Relaxed point defects in BaSm5Al3Si9ON20 (P1)

Each is one defect in a periodic cell, named by the atoms that it adds and removes. Nearby atoms may have rearranged, and its site needn't be the most stable one. Unless it was free, the lattice is the bulk crystal's, which may come from another functional.

One N vacancy (Al6Ba2N39O2Si18Sm10, charge +1), loosely relaxed in r2SCAN:
77
Lattice="0.0232 4.7631 -8.2443 6.0986 -9.5139 -0.0011 -6.1661 -4.7451 -8.2446" pbc="T T T"
N -1.277 -6.985 -15.287
N -4.624 -3.016 -14.751
Si -0.109 -6.43 -14.193
N -0.513 -4.768 -13.784
Sm -3.116 -4.695 -13.689
N -4.845 -0.107 -13.595
Al -4.594 -1.904 -13.298
Si -1.55 -1.823 -13.222
Si -0.003 -9.007 -12.661
N -0.095 -7.214 -12.565
N -2.999 -2.351 -12.501
N -3.021 -7.049 -12.315
Si -0.083 -4.262 -12.151
N -0.077 -2.471 -12.228
N 1.495 -4.735 -11.754
N -4.656 -4.714 -11.748
Si -1.567 -6.668 -11.498
Al 1.543 -6.552 -11.534
N -1.332 -4.978 -11.215
N 0.375 -9.498 -11.006
Sm -3.061 0.002 -11.012
Si -0.031 -1.67 -10.618
Si -0.091 -11.136 -10.532
Sm 2.965 -3.607 -10.358
Sm -3.096 -3.551 -10.309
N -1.523 -7.665 -10.09
N -1.468 1.82 -10.078
N -1.598 -1.71 -10.015
Si 0.04 -8.295 -9.766
N 1.283 -7.168 -9.828
Si 0.088 1.175 -9.763
N 1.162 -2.2 -9.498
N -4.882 -2.084 -9.497
Al -1.554 -10.574 -8.431
N 2.942 -9.598 -8.292
N -0.012 -9.298 -8.276
Sm -3.115 -7.12 -8.261
Sm 3.015 -7.108 -8.251
O -3.068 -4.767 -8.276
O 3.081 -4.727 -8.296
Al -1.581 -1.039 -8.329
N 0.025 0.187 -8.269
Si 1.497 -10.486 -8.184
Ba -0.077 -4.76 -8.174
Ba 6.094 -4.83 -8.164
Si 1.515 -1.037 -8.245
N -1.297 -2.211 -6.947
Si -0.057 -8.338 -6.744
Si -0.026 1.154 -6.742
N 1.451 -11.19 -6.61
N -1.316 -7.18 -6.596
N 1.497 -1.66 -6.631
N 1.508 -7.758 -6.476
N 4.811 -7.193 -6.55
Sm 3.063 -3.545 -6.27
Sm -3.079 -3.577 -6.209
Si -0.078 -1.672 -5.92
Sm 3.022 -9.515 -5.515
N -0.487 -0.01 -5.51
N 1.319 -4.845 -5.33
Al 1.537 -6.656 -5.031
Si 4.564 -6.571 -4.94
N -1.509 -4.878 -4.812
N 4.616 -4.856 -4.829
Si 0.033 -4.261 -4.408
N -0.06 -2.467 -4.299
N 3.126 -7.032 -4.138
N -2.989 -2.31 -4.068
N 6.002 -7.219 -3.912
Si -0.073 0.492 -3.869
Al 1.549 -1.776 -3.28
Si -1.549 -1.937 -3.237
N 4.786 -9.752 -2.931
Sm 2.992 -4.606 -2.877
N 0.435 -4.779 -2.764
N 1.326 -2.469 -1.601
N 2.978 -4.993 -0.303

One N vacancy (Al6Ba2N39O2Si18Sm10, charge -1), relaxed in r2SCAN:
77
Lattice="0.0232 4.7631 -8.2443 6.0986 -9.5139 -0.0011 -6.1661 -4.7451 -8.2446" pbc="T T T"
N -1.438 -6.983 -15.135
N -4.605 -3 -14.757
Si -0.169 -6.454 -14.161
Sm -3.116 -4.766 -13.762
N -0.513 -4.765 -13.772
N -4.838 -0.1 -13.599
Al -4.562 -1.905 -13.31
Si -1.504 -1.807 -13.246
Si 0 -9.027 -12.644
N -0.108 -7.235 -12.537
N -2.957 -2.32 -12.514
N -3.059 -7.096 -12.281
N -0.049 -2.464 -12.246
Si -0.085 -4.261 -12.138
N -4.629 -4.712 -11.779
N 1.476 -4.745 -11.737
Si -1.597 -6.711 -11.487
Al 1.515 -6.55 -11.503
N -1.342 -5.01 -11.215
N 0.424 -9.515 -11.002
Sm -3.028 0.017 -11.035
Si 0.036 -1.578 -10.689
Si -0.032 -11.178 -10.614
Sm 3.04 -3.595 -10.292
Sm -3.073 -3.544 -10.336
N -1.529 -7.71 -10.082
N -1.499 1.811 -10.091
N -1.517 -1.683 -10.036
Si 0.033 -8.338 -9.752
N 1.259 -7.185 -9.803
Si 0.083 1.208 -9.819
N 1.303 -2.009 -9.588
N -4.878 -2.121 -9.524
Al -1.654 -10.588 -8.303
N 2.911 -9.632 -8.32
N -0.036 -9.343 -8.262
Sm -3.137 -7.116 -8.261
O -3.01 -4.732 -8.27
Al -1.58 -1.013 -8.349
N 2.989 -0.083 -8.332
N 0.022 0.219 -8.303
Si 1.464 -10.522 -8.201
Sm 2.996 -7.124 -8.23
O 2.962 -4.758 -8.224
Ba -0.108 -4.722 -8.165
Si 1.521 -0.946 -8.217
Ba 6.036 -4.689 -8.14
N -1.329 -2.176 -6.958
Si -0.055 -8.36 -6.75
Si -0.008 1.189 -6.774
N 1.368 -11.259 -6.643
N -1.283 -7.167 -6.623
N 4.884 -7.109 -6.632
N 1.46 -1.611 -6.636
N 1.509 -7.804 -6.495
Sm -3.09 -3.548 -6.22
Sm 2.853 -3.677 -6.109
Si -0.101 -1.663 -5.918
Sm 2.995 -9.496 -5.481
N -0.509 0.032 -5.537
Al 1.683 -6.651 -5.064
Si 4.607 -6.61 -4.98
N -1.461 -4.863 -4.876
N 4.62 -4.905 -4.768
Si 0.131 -4.16 -4.642
N 3.236 -7.311 -4.257
N -0.119 -2.362 -4.266
N 3.087 -11.807 -4.053
N 6.092 -7.227 -3.98
Si -0.053 0.491 -3.891
Al 1.532 -1.773 -3.26
Si -1.555 -1.91 -3.229
N 4.826 -9.74 -2.896
N 0.482 -4.69 -2.891
Sm 3.076 -4.831 -2.72
N 4.583 -6.55 -1.731
N 1.262 -2.375 -1.55

One N vacancy (Al6Ba2N39O2Si18Sm10, charge -3), loosely relaxed in r2SCAN:
77
Lattice="0.0232 4.7631 -8.2443 6.0986 -9.5139 -0.0011 -6.1661 -4.7451 -8.2446" pbc="T T T"
N -1.419 -6.983 -15.159
N -4.603 -2.998 -14.75
Si -0.167 -6.466 -14.168
Sm -3.105 -4.808 -13.778
N -0.534 -4.795 -13.758
N -4.836 -0.101 -13.591
Al -4.559 -1.905 -13.303
Si -1.488 -1.803 -13.237
Si 0.001 -9.021 -12.644
N -0.09 -7.234 -12.535
N -2.957 -2.29 -12.497
N -3.016 -7.007 -12.31
N -2.98 2.437 -12.262
N -0.064 -2.47 -12.232
Si -0.07 -4.253 -12.142
N 1.489 -4.757 -11.751
N -4.637 -4.711 -11.771
Si -1.576 -6.678 -11.488
Al 1.523 -6.554 -11.49
N -1.311 -4.988 -11.192
N 0.433 -9.504 -11.002
Sm -2.991 0.028 -11.006
Si 0.005 -1.611 -10.659
Si -0.042 -11.165 -10.622
Sm -3.083 -3.563 -10.328
N -1.528 -7.69 -10.089
N -1.548 -1.733 -9.995
N -1.482 1.864 -10.038
N 1.245 -7.17 -9.787
Si 0.078 1.191 -9.804
Si 0.024 -8.33 -9.748
N -4.896 -2.125 -9.526
N 1.243 -2.075 -9.53
N 2.897 -9.625 -8.353
O 3.249 -4.72 -8.366
Al -1.673 -10.596 -8.323
N -0.055 -9.351 -8.27
Sm -3.132 -7.128 -8.253
O -3.002 -4.74 -8.256
Al -1.6 -1.007 -8.329
N 2.968 -0.1 -8.3
N 0.014 0.213 -8.281
Si 1.458 -10.521 -8.204
Sm 2.932 -7.042 -8.16
Ba -0.151 -4.614 -8.178
Si 1.505 -0.967 -8.203
Ba 5.915 -4.67 -8.132
N -1.363 -2.155 -6.93
Si -0.005 1.181 -6.766
Si -0.066 -8.4 -6.737
N 1.376 -11.265 -6.646
N -1.296 -7.212 -6.607
N 4.897 -7.113 -6.64
N 1.443 -1.615 -6.621
N 1.506 -7.946 -6.448
Sm -3.068 -3.573 -6.185
Sm 2.774 -3.742 -6.115
Si -0.105 -1.699 -5.894
Sm 2.995 -9.498 -5.466
N -0.5 0.025 -5.537
Al 1.704 -6.54 -5.238
Si 4.593 -6.592 -5.003
N -1.393 -4.865 -4.89
N 4.627 -4.891 -4.788
Si 0.288 -4.213 -4.653
N 3.203 -7.261 -4.309
N -0.108 -2.367 -4.242
N 6.087 -7.22 -3.985
Si -0.055 0.493 -3.901
Al 1.543 -1.787 -3.289
Si -1.538 -1.913 -3.213
N 4.808 -9.727 -2.931
N 0.396 -4.736 -2.808
Sm 3.01 -4.734 -2.8
Sm 3.017 -8.313 -2.087
N 4.566 -6.516 -1.763
N 1.323 -2.452 -1.593

One N vacancy (Al6Ba2N39O2Si18Sm10, charge -2, atomic moments summing to 0.4 μB), loosely relaxed in r2SCAN:
77
Lattice="0.0232 4.7631 -8.2443 6.0986 -9.5139 -0.0011 -6.1661 -4.7451 -8.2446" pbc="T T T"
N -1.428 -6.986 -15.148
N -4.601 -3 -14.751
Si -0.17 -6.463 -14.164
Sm -3.113 -4.806 -13.777
N -0.538 -4.788 -13.759
N -4.839 -0.1 -13.595
Al -4.558 -1.903 -13.306
Si -1.486 -1.802 -13.247
Si 0.002 -9.02 -12.642
N -0.096 -7.232 -12.533
N -2.95 -2.295 -12.508
N -3.027 -7.028 -12.303
N -2.988 2.442 -12.268
N -0.049 -2.464 -12.245
Si -0.072 -4.255 -12.141
N -4.635 -4.707 -11.775
N 1.488 -4.754 -11.75
Si -1.58 -6.684 -11.485
Al 1.517 -6.553 -11.489
N -1.31 -4.992 -11.186
N 0.432 -9.503 -10.999
Sm -3.01 0.021 -11.019
Si 0.021 -1.606 -10.672
Si -0.04 -11.165 -10.619
Sm -3.079 -3.554 -10.333
Sm 3.04 -3.564 -10.322
N -1.534 -7.699 -10.086
N -1.486 1.841 -10.057
N -1.531 -1.716 -10.013
N 1.24 -7.163 -9.782
Si 0.083 1.199 -9.805
Si 0.025 -8.331 -9.745
N 1.266 -2.055 -9.551
N -4.893 -2.127 -9.527
N 2.9 -9.629 -8.359
Al -1.669 -10.597 -8.314
N -0.054 -9.355 -8.27
Sm -3.133 -7.117 -8.25
O -2.979 -4.735 -8.262
O 3.191 -4.727 -8.328
Al -1.595 -1.01 -8.339
N 2.97 -0.098 -8.306
N 0.017 0.214 -8.288
Si 1.458 -10.523 -8.206
Sm 2.95 -7.068 -8.174
Ba -0.135 -4.684 -8.183
Si 1.507 -0.967 -8.206
Ba 5.929 -4.663 -8.136
N -1.358 -2.152 -6.931
Si -0.004 1.193 -6.77
Si -0.066 -8.399 -6.744
N 1.372 -11.264 -6.646
N -1.279 -7.191 -6.618
N 4.895 -7.104 -6.638
N 1.436 -1.639 -6.627
N 1.512 -7.94 -6.472
Sm -3.081 -3.564 -6.201
Sm 2.807 -3.736 -6.11
Si -0.117 -1.659 -5.9
Sm 2.992 -9.51 -5.47
N -0.503 0.041 -5.534
Al 1.695 -6.604 -5.204
Si 4.595 -6.594 -4.995
N -1.411 -4.858 -4.894
N 4.623 -4.891 -4.773
Si 0.213 -4.182 -4.607
N 3.208 -7.271 -4.292
N -0.119 -2.362 -4.255
N 6.087 -7.218 -3.983
Si -0.055 0.5 -3.894
Al 1.544 -1.776 -3.28
Si -1.55 -1.912 -3.216
N 4.813 -9.731 -2.923
Sm 3.043 -4.757 -2.758
N 0.44 -4.723 -2.836
N 4.568 -6.519 -1.756
N 1.308 -2.428 -1.581

One N vacancy (Al6Ba2N39O2Si18Sm10, atomic moments summing to 0.5 μB), relaxed in r2SCAN:
77
Lattice="0.0232 4.7631 -8.2443 6.0986 -9.5139 -0.0011 -6.1661 -4.7451 -8.2446" pbc="T T T"
Ba -6.08 0.037 -16.4
N -1.413 -6.982 -15.144
N -4.623 -2.986 -14.764
Si -0.149 -6.444 -14.157
N -0.505 -4.758 -13.772
Sm -3.122 -4.734 -13.761
N -4.843 -0.093 -13.607
Al -4.58 -1.895 -13.314
Si -1.531 -1.813 -13.236
Si 0.002 -9.015 -12.649
N -0.1 -7.224 -12.537
N -2.982 -2.325 -12.508
N -3.04 -7.076 -12.292
N -0.056 -2.463 -12.237
Si -0.077 -4.265 -12.137
N -4.637 -4.716 -11.777
N 1.491 -4.734 -11.739
Si -1.584 -6.7 -11.484
Al 1.532 -6.547 -11.518
N -1.32 -5.002 -11.19
N 0.421 -9.51 -11.008
Sm -3.041 0.012 -11.025
Si 0.025 -1.604 -10.657
Si -0.033 -11.169 -10.614
Sm 3.067 -3.588 -10.287
Sm -3.09 -3.544 -10.336
N -1.522 -7.699 -10.077
N -1.488 1.798 -10.104
N -1.533 -1.699 -10.026
Si 0.04 -8.332 -9.757
N 1.268 -7.181 -9.817
Si 0.089 1.197 -9.805
N 1.282 -2.055 -9.56
N -4.877 -2.105 -9.523
Al -1.644 -10.575 -8.304
N 2.916 -9.619 -8.297
N -0.032 -9.329 -8.258
Sm -3.132 -7.116 -8.262
Sm 3.011 -7.125 -8.25
O -3.12 -4.736 -8.281
Ba -0.053 -4.722 -8.339
Al -1.585 -1.02 -8.342
N 2.982 -0.094 -8.325
N 0.019 0.208 -8.294
Si 1.468 -10.512 -8.196
O 2.873 -4.754 -8.211
Si 1.519 -0.968 -8.211
N -1.312 -2.196 -6.966
Si -0.067 -8.338 -6.753
Si -0.019 1.185 -6.772
N 1.386 -11.242 -6.634
N -1.316 -7.173 -6.608
N 4.849 -7.136 -6.61
N 1.469 -1.65 -6.63
N 1.485 -7.729 -6.502
Sm -3.068 -3.56 -6.219
Sm 2.955 -3.613 -6.148
Si -0.099 -1.665 -5.927
Sm 3 -9.487 -5.488
N -0.504 0.016 -5.538
Al 1.595 -6.676 -5.017
Si 4.592 -6.593 -4.973
N -1.471 -4.873 -4.842
N 4.616 -4.888 -4.775
Si 0.119 -4.228 -4.567
N -0.08 -2.417 -4.296
N 3.181 -7.21 -4.241
N -3 -2.298 -4.07
N 6.068 -7.227 -3.98
Si -0.055 0.489 -3.895
Al 1.547 -1.78 -3.268
Si -1.546 -1.934 -3.247
N 4.815 -9.758 -2.928
N 0.486 -4.723 -2.855
Sm 3.087 -4.808 -2.698
N 4.582 -6.534 -1.732
N 1.275 -2.396 -1.564

One N vacancy (Al6Ba2N39O2Si18Sm10, charge +2, atomic moments summing to 0.5 μB), loosely relaxed in r2SCAN:
77
Lattice="0.0232 4.7631 -8.2443 6.0986 -9.5139 -0.0011 -6.1661 -4.7451 -8.2446" pbc="T T T"
N -1.266 -6.991 -15.267
N -4.621 -3.001 -14.765
Si -0.101 -6.426 -14.17
N -0.519 -4.763 -13.776
Sm -3.129 -4.689 -13.64
N -4.815 -0.091 -13.539
Al -4.562 -1.891 -13.319
Si -1.546 -1.818 -13.214
Si -0.021 -9 -12.676
N -0.098 -7.214 -12.551
N -2.994 -2.363 -12.498
N -3.018 -7.038 -12.313
N -0.075 -2.468 -12.227
Si -0.084 -4.256 -12.143
N 1.492 -4.741 -11.756
N -4.653 -4.702 -11.719
Si -1.568 -6.652 -11.488
Al 1.55 -6.558 -11.542
N -1.34 -4.963 -11.212
N 0.283 -9.509 -10.998
Sm -3.046 0.058 -11.02
Si 0.048 -11.156 -10.622
Si -0.045 -1.669 -10.619
Sm -3.069 -3.564 -10.276
Sm 2.92 -3.625 -10.334
N -1.519 -7.632 -10.072
N -1.459 1.829 -10.075
N -1.619 -1.684 -10.032
N 1.319 -7.233 -9.859
Si 0.025 -8.289 -9.755
Si 0.094 1.17 -9.762
N 1.122 -2.229 -9.491
N 1.157 -11.635 -9.449
Al -1.558 -10.508 -8.296
N 2.928 -9.613 -8.307
N -0.026 -9.294 -8.264
Sm -3.11 -7.111 -8.268
O -3.086 -4.786 -8.25
O 3.053 -4.756 -8.285
Si 1.503 -1.061 -8.261
Al -1.583 -1.039 -8.336
N 0.031 0.182 -8.27
Si 1.484 -10.478 -8.161
Sm 3.014 -7.131 -8.247
Ba 0.017 4.666 -8.186
Ba -0.056 -4.743 -8.149
N -1.287 -2.21 -6.953
Si -0.056 -8.324 -6.725
Si -0.018 1.149 -6.745
N 1.452 -11.181 -6.594
N -1.315 -7.169 -6.591
N 1.51 -1.651 -6.637
N 1.512 -7.754 -6.464
N 4.808 -7.209 -6.548
Sm 3.055 -3.538 -6.287
Sm -3.072 -3.556 -6.211
Si -0.067 -1.672 -5.923
Sm 3.036 -9.515 -5.518
N -0.468 -0.012 -5.507
N 1.327 -4.839 -5.318
Al 1.544 -6.651 -5.016
Si 4.555 -6.565 -4.954
N 4.616 -4.852 -4.876
N -1.506 -4.871 -4.81
Si 0.036 -4.256 -4.402
N -0.051 -2.46 -4.296
N 3.138 -7.016 -4.108
N -2.975 -2.298 -4.072
N 6.006 -7.228 -3.924
Si -0.069 0.48 -3.867
Al 1.551 -1.768 -3.27
Si -1.539 -1.927 -3.234
N 4.781 -9.739 -2.928
Sm 2.978 -4.57 -2.903
N 0.442 -4.782 -2.761
N 1.336 -2.479 -1.601
N 2.984 -5.048 -0.386

One N vacancy (Al6Ba2N39O2Si18Sm10, charge +3), loosely relaxed in r2SCAN:
77
Lattice="0.0232 4.7631 -8.2443 6.0986 -9.5139 -0.0011 -6.1661 -4.7451 -8.2446" pbc="T T T"
N -1.253 -7.006 -15.266
N -4.619 -2.993 -14.794
Si -0.097 -6.433 -14.159
N -0.532 -4.768 -13.783
Sm -3.153 -4.677 -13.586
N -4.807 -0.073 -13.503
Al -4.526 -1.867 -13.382
Si -1.547 -1.814 -13.21
Si -0.051 -8.992 -12.7
N -0.105 -7.216 -12.548
N -3.006 -2.358 -12.498
N -3.019 -7.023 -12.322
N -0.081 -2.471 -12.23
Si -0.093 -4.256 -12.148
N 1.478 -4.759 -11.767
N -4.655 -4.696 -11.68
Al 1.552 -6.574 -11.555
Si -1.574 -6.645 -11.49
N -1.355 -4.954 -11.218
N 0.169 -9.536 -10.997
Sm -3.006 0.115 -11.025
Si 0.3 -11.169 -10.782
Si -0.056 -1.674 -10.623
Sm -3.035 -3.57 -10.251
Sm 2.875 -3.647 -10.336
N -1.517 -7.612 -10.068
N -1.445 1.845 -10.073
N -1.633 -1.674 -10.046
N 1.349 -7.313 -9.898
Si 0.008 -8.296 -9.751
Si 0.1 1.164 -9.763
N 1.091 -2.257 -9.49
N 1.054 -11.677 -9.414
N 2.906 -9.632 -8.337
N -0.04 -9.289 -8.255
Sm -3.104 -7.092 -8.279
O 3.017 -4.772 -8.295
Si 1.493 -1.084 -8.279
Al -1.59 -1.042 -8.344
N 0.032 0.173 -8.277
Sm 3.009 -7.136 -8.248
O -3.101 -4.783 -8.246
Ba 0.008 4.639 -8.226
Si 1.461 -10.476 -8.15
Al -1.591 -10.407 -8.123
Ba -0.041 -4.733 -8.106
N -1.286 -2.207 -6.956
Si -0.014 1.141 -6.755
Si -0.051 -8.31 -6.709
N 1.451 -11.179 -6.589
N -1.319 -7.167 -6.588
N 4.798 -7.232 -6.553
N 1.519 -1.648 -6.648
N 1.518 -7.754 -6.455
Sm 3.044 -3.537 -6.308
Sm -3.069 -3.544 -6.214
Si -0.058 -1.675 -5.929
Sm 3.047 -9.518 -5.513
N -0.444 -0.017 -5.508
N 1.34 -4.837 -5.307
Al 1.548 -6.65 -5.005
Si 4.539 -6.563 -4.976
N 4.607 -4.852 -4.926
N -1.5 -4.867 -4.819
Si 0.041 -4.254 -4.402
N -0.043 -2.457 -4.297
N 3.148 -7.01 -4.087
N -2.962 -2.295 -4.077
N 6.006 -7.247 -3.95
Si -0.067 0.462 -3.868
Al 1.552 -1.77 -3.263
Si -1.53 -1.915 -3.238
N 4.773 -9.727 -2.931
Sm 2.963 -4.548 -2.933
N 0.437 -4.789 -2.761
N 1.351 -2.498 -1.605
N 2.991 -5.106 -0.461

One N vacancy (Al6Ba2N39O2Si18Sm10, charge +3), relaxed in HSE06:
77
Lattice="0.0232 4.7631 -8.2443 6.0986 -9.5139 -0.0011 -6.1661 -4.7451 -8.2446" pbc="T T T"
N -1.26 -7.006 -15.264
N -4.611 -3.001 -14.797
Si -0.099 -6.431 -14.162
N -0.545 -4.767 -13.792
Sm -3.169 -4.673 -13.569
N -4.805 -0.07 -13.51
Al -4.519 -1.865 -13.391
Si -1.545 -1.816 -13.207
Si -0.051 -8.997 -12.7
N -0.111 -7.219 -12.552
N -3.005 -2.366 -12.497
N -3.024 -7.035 -12.325
Si -0.101 -4.261 -12.158
N -0.084 -2.474 -12.229
N 1.474 -4.763 -11.782
N -4.654 -4.695 -11.682
Al 1.551 -6.58 -11.559
Si -1.576 -6.651 -11.498
N -1.367 -4.957 -11.232
N 0.18 -9.534 -11
Sm -2.986 0.119 -11.016
Si 0.333 -11.167 -10.789
Si -0.055 -1.675 -10.621
Sm 2.852 -3.669 -10.35
Sm -3.025 -3.571 -10.262
N -1.521 -7.621 -10.076
N -1.448 1.835 -10.08
N -1.634 -1.675 -10.045
N 1.355 -7.311 -9.894
Si 0.01 -8.294 -9.755
Si 0.102 1.163 -9.763
N 1.095 -2.259 -9.491
N 1.071 -11.674 -9.417
N 2.907 -9.623 -8.34
N -0.035 -9.285 -8.255
Sm -3.103 -7.077 -8.28
O -3.096 -4.776 -8.257
O 3.011 -4.768 -8.298
Si 1.494 -1.08 -8.282
Al -1.591 -1.042 -8.34
N 0.036 0.173 -8.276
Si 1.461 -10.469 -8.153
Sm 3.003 -7.141 -8.241
Ba -0.001 4.647 -8.226
Al -1.598 -10.393 -8.106
Ba -0.046 -4.714 -8.076
N -1.294 -2.208 -6.948
Si -0.012 1.142 -6.752
Si -0.049 -8.305 -6.708
N 1.519 -1.649 -6.65
N 1.453 -11.174 -6.59
N -1.313 -7.158 -6.59
N 4.798 -7.231 -6.551
N 1.526 -7.76 -6.451
Sm 3.046 -3.543 -6.304
Sm -3.069 -3.544 -6.205
Si -0.06 -1.673 -5.93
Sm 3.035 -9.516 -5.513
N -0.45 -0.016 -5.508
N 1.346 -4.832 -5.3
Al 1.555 -6.651 -4.998
Si 4.541 -6.567 -4.968
N 4.601 -4.855 -4.915
N -1.503 -4.867 -4.807
Si 0.042 -4.256 -4.396
N -0.047 -2.457 -4.298
N 3.152 -7.016 -4.075
N -2.961 -2.298 -4.085
N 6.005 -7.247 -3.942
Si -0.069 0.461 -3.867
Al 1.55 -1.773 -3.261
Si -1.529 -1.919 -3.243
N 4.772 -9.731 -2.929
Sm 2.959 -4.538 -2.938
N 0.444 -4.791 -2.758
N 1.356 -2.501 -1.599
N 2.989 -5.102 -0.471

One N vacancy (Al6Ba2N39O2Si18Sm10, charge +2, atomic moments summing to 0.4 μB), relaxed in HSE06:
77
Lattice="0.0232 4.7631 -8.2443 6.0986 -9.5139 -0.0011 -6.1661 -4.7451 -8.2446" pbc="T T T"
N -1.271 -6.993 -15.267
N -4.614 -3.006 -14.766
Si -0.104 -6.425 -14.173
N -0.529 -4.763 -13.78
Sm -3.142 -4.683 -13.628
N -4.811 -0.086 -13.544
Al -4.557 -1.89 -13.321
Si -1.545 -1.823 -13.21
Si -0.019 -9.001 -12.675
N -0.103 -7.215 -12.555
N -2.992 -2.372 -12.494
N -3.02 -7.043 -12.317
N -0.078 -2.472 -12.226
Si -0.09 -4.261 -12.148
N 1.49 -4.745 -11.766
N -4.651 -4.7 -11.724
Si -1.568 -6.657 -11.495
Al 1.549 -6.565 -11.544
N -1.347 -4.965 -11.215
N 0.301 -9.507 -11
Sm -3.027 0.058 -11.013
Si 0.06 -11.152 -10.62
Si -0.042 -1.67 -10.619
Sm -3.064 -3.56 -10.282
Sm 2.906 -3.641 -10.345
N -1.522 -7.641 -10.079
N -1.46 1.823 -10.082
N -1.619 -1.684 -10.036
N 1.323 -7.233 -9.853
Si 0.027 -8.29 -9.758
Si 0.095 1.169 -9.764
N 1.167 -11.636 -9.45
N 1.125 -2.234 -9.492
Al -1.562 -10.5 -8.29
N 2.927 -9.606 -8.314
N -0.021 -9.292 -8.264
Sm -3.11 -7.108 -8.269
O -3.09 -4.784 -8.255
O 3.036 -4.756 -8.29
Si 1.503 -1.058 -8.265
Al -1.585 -1.04 -8.335
N 0.035 0.182 -8.27
Si 1.484 -10.474 -8.163
Sm 3.01 -7.14 -8.242
Ba 0.009 4.68 -8.181
Ba -0.061 -4.731 -8.131
N -1.292 -2.214 -6.949
Si -0.054 -8.322 -6.722
Si -0.016 1.149 -6.743
N 1.453 -11.174 -6.593
N -1.313 -7.167 -6.592
N 1.511 -1.647 -6.639
N 1.518 -7.759 -6.46
N 4.811 -7.206 -6.545
Sm 3.056 -3.538 -6.286
Sm -3.071 -3.552 -6.204
Si -0.069 -1.669 -5.925
Sm 3.025 -9.513 -5.513
N -0.475 -0.011 -5.507
N 1.336 -4.833 -5.313
Al 1.55 -6.651 -5.011
Si 4.558 -6.568 -4.946
N 4.613 -4.852 -4.865
N -1.508 -4.874 -4.802
Si 0.038 -4.258 -4.399
N -0.054 -2.461 -4.298
N 3.143 -7.023 -4.097
N -2.974 -2.301 -4.078
N 6.008 -7.227 -3.919
Si -0.072 0.479 -3.866
Al 1.55 -1.769 -3.269
Si -1.538 -1.928 -3.24
N 4.775 -9.74 -2.931
Sm 2.98 -4.558 -2.905
N 0.45 -4.784 -2.76
N 1.342 -2.483 -1.597
N 2.981 -5.043 -0.401

One N vacancy (Al6Ba2N39O2Si18Sm10, charge +1), loosely relaxed in HSE06:
77
Lattice="0.0232 4.7631 -8.2443 6.0986 -9.5139 -0.0011 -6.1661 -4.7451 -8.2446" pbc="T T T"
N -1.284 -6.987 -15.286
N -4.619 -3.016 -14.751
Si -0.113 -6.426 -14.196
N -0.523 -4.765 -13.786
Sm -3.131 -4.687 -13.672
N -4.837 -0.1 -13.598
Al -4.587 -1.901 -13.295
Si -1.547 -1.826 -13.216
Si 0.001 -9.009 -12.661
N -0.102 -7.216 -12.569
N -2.994 -2.362 -12.495
N -3.022 -7.055 -12.319
Si -0.089 -4.267 -12.152
N -0.078 -2.474 -12.228
N -4.655 -4.709 -11.754
N 1.495 -4.739 -11.769
Si -1.566 -6.669 -11.504
Al 1.54 -6.559 -11.537
N -1.34 -4.978 -11.215
N 0.391 -9.494 -11.009
Sm -3.048 -0.003 -11.005
Si -0.027 -1.67 -10.618
Si -0.075 -11.128 -10.533
Sm 2.94 -3.636 -10.357
Sm -3.097 -3.556 -10.299
N -1.525 -7.67 -10.097
N -1.472 1.813 -10.084
N -1.599 -1.709 -10.022
Si 0.041 -8.297 -9.77
N 1.29 -7.173 -9.826
Si 0.087 1.172 -9.766
N 1.167 -2.203 -9.5
N -4.871 -2.086 -9.5
Al -1.555 -10.57 -8.431
N 2.941 -9.596 -8.299
N -0.01 -9.296 -8.275
Sm -3.117 -7.129 -8.268
O -3.069 -4.78 -8.261
O 3.066 -4.743 -8.289
Al -1.582 -1.041 -8.33
Si 1.516 -1.032 -8.251
N 0.029 0.187 -8.269
Si 1.494 -10.482 -8.19
Sm 3.003 -7.134 -8.242
Ba 6.102 -4.802 -8.164
Ba -0.074 -4.745 -8.176
N -1.298 -2.217 -6.946
Si -0.059 -8.335 -6.743
Si -0.024 1.155 -6.74
N 1.451 -11.177 -6.609
N -1.317 -7.174 -6.595
N 1.499 -1.653 -6.633
N 1.508 -7.759 -6.47
N 4.817 -7.187 -6.548
Sm 3.062 -3.543 -6.268
Sm -3.08 -3.563 -6.202
Si -0.079 -1.669 -5.922
Sm 3.013 -9.506 -5.523
N -0.494 -0.008 -5.511
N 1.325 -4.839 -5.327
Al 1.546 -6.654 -5.023
Si 4.567 -6.574 -4.932
N -1.511 -4.878 -4.805
N 4.615 -4.856 -4.821
Si 0.035 -4.262 -4.405
N -0.064 -2.467 -4.301
N 3.132 -7.041 -4.123
N -2.988 -2.308 -4.076
N 6.002 -7.219 -3.908
Si -0.077 0.492 -3.87
Al 1.549 -1.774 -3.278
Si -1.547 -1.938 -3.241
N 4.777 -9.751 -2.936
Sm 2.999 -4.593 -2.876
N 0.446 -4.78 -2.764
N 1.331 -2.475 -1.598
N 2.977 -4.987 -0.319
